Relaxed crystal structures

CsAgTe2 (C2/m), relaxed in r2SCAN+rVV10:
{"group": "C2/m", "cell": {"a": 10.73, "b": 7.267, "c": 7.527, "beta": 96.12}, "sites": [["Cs", "4i", 0.2197, 0, 0.6982], ["Ag", "4g", 0, 0.2998, 0], ["Te", "4i", 0.1319, 0, 0.179], ["Te", "4i", 0.3929, 0, 0.2716]]}
